Relaxed crystal structures

Zr5C3S2 (R-3m), relaxed in r2SCAN:
{"group": "R-3m", "cell": {"a": 3.419, "c": 44.595}, "sites": [["Zr", "6c", 0, 0, 0.306], ["Zr", "6c", 0, 0, 0.2235], ["Zr", "3b", 0, 0, 0.5], ["C", "3a", 0, 0, 0], ["C", "6c", 0, 0, 0.1354], ["S", "6c", 0, 0, 0.4018]]}

Zr7C4N2S2 (P-3m1), relaxed in r2SCAN:
{"group": "P-3m1", "cell": {"a": 3.35, "c": 22.322}, "sites": [["Zr", "1a", 0, 0, 0], ["C", "2d", "1/3", "2/3", 0.062], ["Zr", "2d", "2/3", "1/3", 0.119], ["N", "2c", 0, 0, 0.1802], ["Zr", "2d", "1/3", "2/3", 0.2406], ["C", "2d", "2/3", "1/3", 0.2988], ["Zr", "2c", 0, 0, 0.3606], ["S", "2d", "1/3", "2/3", 0.432]]}

Zr7C4O2N2 (P-3m1), relaxed in r2SCAN:
{"group": "P-3m1", "cell": {"a": 3.298, "c": 20.985}, "sites": [["Zr", "1a", 0, 0, 0], ["C", "2d", "1/3", "2/3", 0.0662], ["Zr", "2d", "2/3", "1/3", 0.1275], ["N", "2c", 0, 0, 0.1936], ["Zr", "2d", "1/3", "2/3", 0.257], ["C", "2d", "2/3", "1/3", 0.3205], ["Zr", "2c", 0, 0, 0.3875], ["O", "2d", "1/3", "2/3", 0.4313]]}

Zr7C6O2 (P-3m1), relaxed in r2SCAN:
{"group": "P-3m1", "cell": {"a": 3.319, "c": 21.147}, "sites": [["Zr", "1a", 0, 0, 0], ["C", "2d", "1/3", "2/3", 0.0645], ["Zr", "2d", "2/3", "1/3", 0.1288], ["C", "2c", 0, 0, 0.1936], ["Zr", "2d", "1/3", "2/3", 0.258], ["C", "2d", "2/3", "1/3", 0.3226], ["Zr", "2c", 0, 0, 0.3888], ["O", "2d", "1/3", "2/3", 0.4316]]}

Zr12C8S5 (R3m), relaxed in r2SCAN:
{"group": "R3m", "cell": {"a": 3.416, "c": 114.198}, "sites": [["S", "3a", 0, 0, 0], ["Zr", "3a", 0, 0, 0.6829], ["Zr", "3a", 0, 0, 0.6504], ["C", "3a", 0, 0, 0.3595], ["C", "3a", 0, 0, 0.3072], ["Zr", "3a", 0, 0, 0.0384], ["Zr", "3a", 0, 0, 0.9616], ["C", "3a", 0, 0, 0.7173], ["C", "3a", 0, 0, 0.616], ["Zr", "3a", 0, 0, 0.3938], ["Zr", "3a", 0, 0, 0.2728], ["S", "3a", 0, 0, 0.0768], ["S", "3a", 0, 0, 0.9232], ["Zr", "3a", 0, 0, 0.4262], ["Zr", "3a", 0, 0, 0.2405], ["C", "3a", 0, 0, 0.7697], ["C", "3a", 0, 0, 0.5636], ["Zr", "3a", 0, 0, 0.1156], ["Zr", "3a", 0, 0, 0.8844], ["C", "3a", 0, 0, 0.4605], ["C", "3a", 0, 0, 0.2062], ["Zr", "3a", 0, 0, 0.8056], ["Zr", "3a", 0, 0, 0.5278], ["S", "3a", 0, 0, 0.1527], ["S", "3a", 0, 0, 0.8473]]}

Hf4Zr8C8S5 (R3m), relaxed in r2SCAN:
{"group": "R3m", "cell": {"a": 3.396, "c": 113.759}, "sites": [["S", "3a", 0, 0, 0], ["Zr", "3a", 0, 0, 0.683], ["Zr", "3a", 0, 0, 0.6503], ["C", "3a", 0, 0, 0.3598], ["C", "3a", 0, 0, 0.3068], ["Hf", "3a", 0, 0, 0.0384], ["Hf", "3a", 0, 0, 0.9616], ["C", "3a", 0, 0, 0.7169], ["C", "3a", 0, 0, 0.6164], ["Zr", "3a", 0, 0, 0.3937], ["Zr", "3a", 0, 0, 0.2729], ["S", "3a", 0, 0, 0.0768], ["S", "3a", 0, 0, 0.9232], ["Zr", "3a", 0, 0, 0.4263], ["Zr", "3a", 0, 0, 0.2404], ["C", "3a", 0, 0, 0.77], ["C", "3a", 0, 0, 0.5633], ["Hf", "3a", 0, 0, 0.1156], ["Hf", "3a", 0, 0, 0.8844], ["C", "3a", 0, 0, 0.4602], ["C", "3a", 0, 0, 0.2065], ["Zr", "3a", 0, 0, 0.8054], ["Zr", "3a", 0, 0, 0.5279], ["S", "3a", 0, 0, 0.1526], ["S", "3a", 0, 0, 0.8474]]}

ScZrBS2 (P3m1), relaxed in r2SCAN:
{"group": "P3m1", "cell": {"a": 3.571, "c": 9.097}, "sites": [["B", "1a", 0, 0, 0], ["Zr", "1b", "1/3", "2/3", 0.1547], ["S", "1c", "2/3", "1/3", 0.3169], ["Sc", "1c", "2/3", "1/3", 0.8196], ["S", "1b", "1/3", "2/3", 0.6734]]}

Hf4Zr8C8S5 (P-6m2), relaxed in r2SCAN:
{"group": "P-6m2", "cell": {"a": 3.411, "c": 36.85}, "sites": [["C", "2g", 0, 0, 0.0209], ["Hf", "2h", "1/3", "2/3", 0.0473], ["S", "2i", "2/3", "1/3", 0.0976], ["Zr", "2h", "1/3", "2/3", 0.1479], ["C", "2g", 0, 0, 0.1808], ["Zr", "2i", "2/3", "1/3", 0.214], ["S", "2h", "1/3", "2/3", 0.2639], ["Zr", "2i", "2/3", "1/3", 0.3139], ["C", "2g", 0, 0, 0.3452], ["Hf", "2h", "1/3", "2/3", 0.3819], ["C", "2i", "2/3", "1/3", 0.4183], ["Zr", "2g", 0, 0, 0.4498], ["S", "1d", "1/3", "2/3", 0.5]]}

Hf4Zr8C8S5 (Pm), relaxed in r2SCAN:
{"group": "Pm", "cell": {"a": 5.88, "b": 3.392, "c": 37.778, "beta": 90.01}, "sites": [["S", "1a", 0, 0, 0], ["S", "1b", 0.5, 0.5, 0], ["Zr", "1a", 0.3338, 0, 0.0492], ["Zr", "1b", 0.8336, 0.5, 0.0492], ["C", "1a", 0.6669, 0, 0.0799], ["C", "1b", 0.1667, 0.5, 0.0798], ["Hf", "1a", 0.0004, 0, 0.1167], ["Hf", "1b", 0.5003, 0.5, 0.1167], ["C", "1a", 0.3333, 0, 0.1507], ["C", "1b", 0.8335, 0.5, 0.1507], ["Hf", "1a", 0.6674, 0, 0.1839], ["Hf", "1b", 0.1665, 0.5, 0.1839], ["C", "1a", -0.0004, 0, 0.2215], ["C", "1b", 0.4993, 0.5, 0.2212], ["Zr", "1a", 0.333, 0, 0.252], ["Zr", "1b", 0.8312, 0.5, 0.2526], ["S", "1a", 0.6564, 0, 0.2985], ["S", "1b", 0.1713, 0.5, 0.2999], ["Zr", "1a", -0.0179, 0, 0.3422], ["S", "1a", 0.3054, 0, 0.3847], ["S", "1b", 0.7868, 0.5, 0.3833], ["Zr", "1a", 0.6258, 0, 0.4317], ["Zr", "1b", 0.1274, 0.5, 0.4308], ["C", "1a", -0.0396, 0, 0.4622], ["C", "1b", 0.4601, 0.5, 0.4625], ["Zr", "1a", 0.2928, 0, 0.4992], ["Zr", "1b", 0.7928, 0.5, 0.4993], ["C", "1a", 0.6268, 0, 0.5364], ["C", "1b", 0.1258, 0.5, 0.5362], ["Zr", "1a", -0.0378, 0, 0.5672], ["Zr", "1b", 0.4575, 0.5, 0.5675], ["S", "1a", 0.2981, 0, 0.6137], ["S", "1b", 0.7912, 0.5, 0.6158], ["Zr", "1a", -0.0208, 0, 0.6587], ["S", "1a", 0.6529, 0, 0.7014], ["S", "1b", 0.1718, 0.5, 0.7002], ["Zr", "1a", 0.3321, 0, 0.7481], ["Zr", "1b", 0.8303, 0.5, 0.7473], ["C", "1a", -0.0018, 0, 0.7785], ["C", "1b", 0.4987, 0.5, 0.7788], ["Hf", "1a", 0.6668, 0, 0.816], ["Hf", "1b", 0.1657, 0.5, 0.816], ["C", "1a", 0.3325, 0, 0.8493], ["C", "1b", 0.8329, 0.5, 0.8493], ["Hf", "1a", -0.0002, 0, 0.8833], ["Hf", "1b", 0.4998, 0.5, 0.8832], ["C", "1a", 0.6663, 0, 0.9201], ["C", "1b", 0.1663, 0.5, 0.9202], ["Zr", "1a", 0.3334, 0, 0.9508], ["Zr", "1b", 0.8333, 0.5, 0.9508]]}
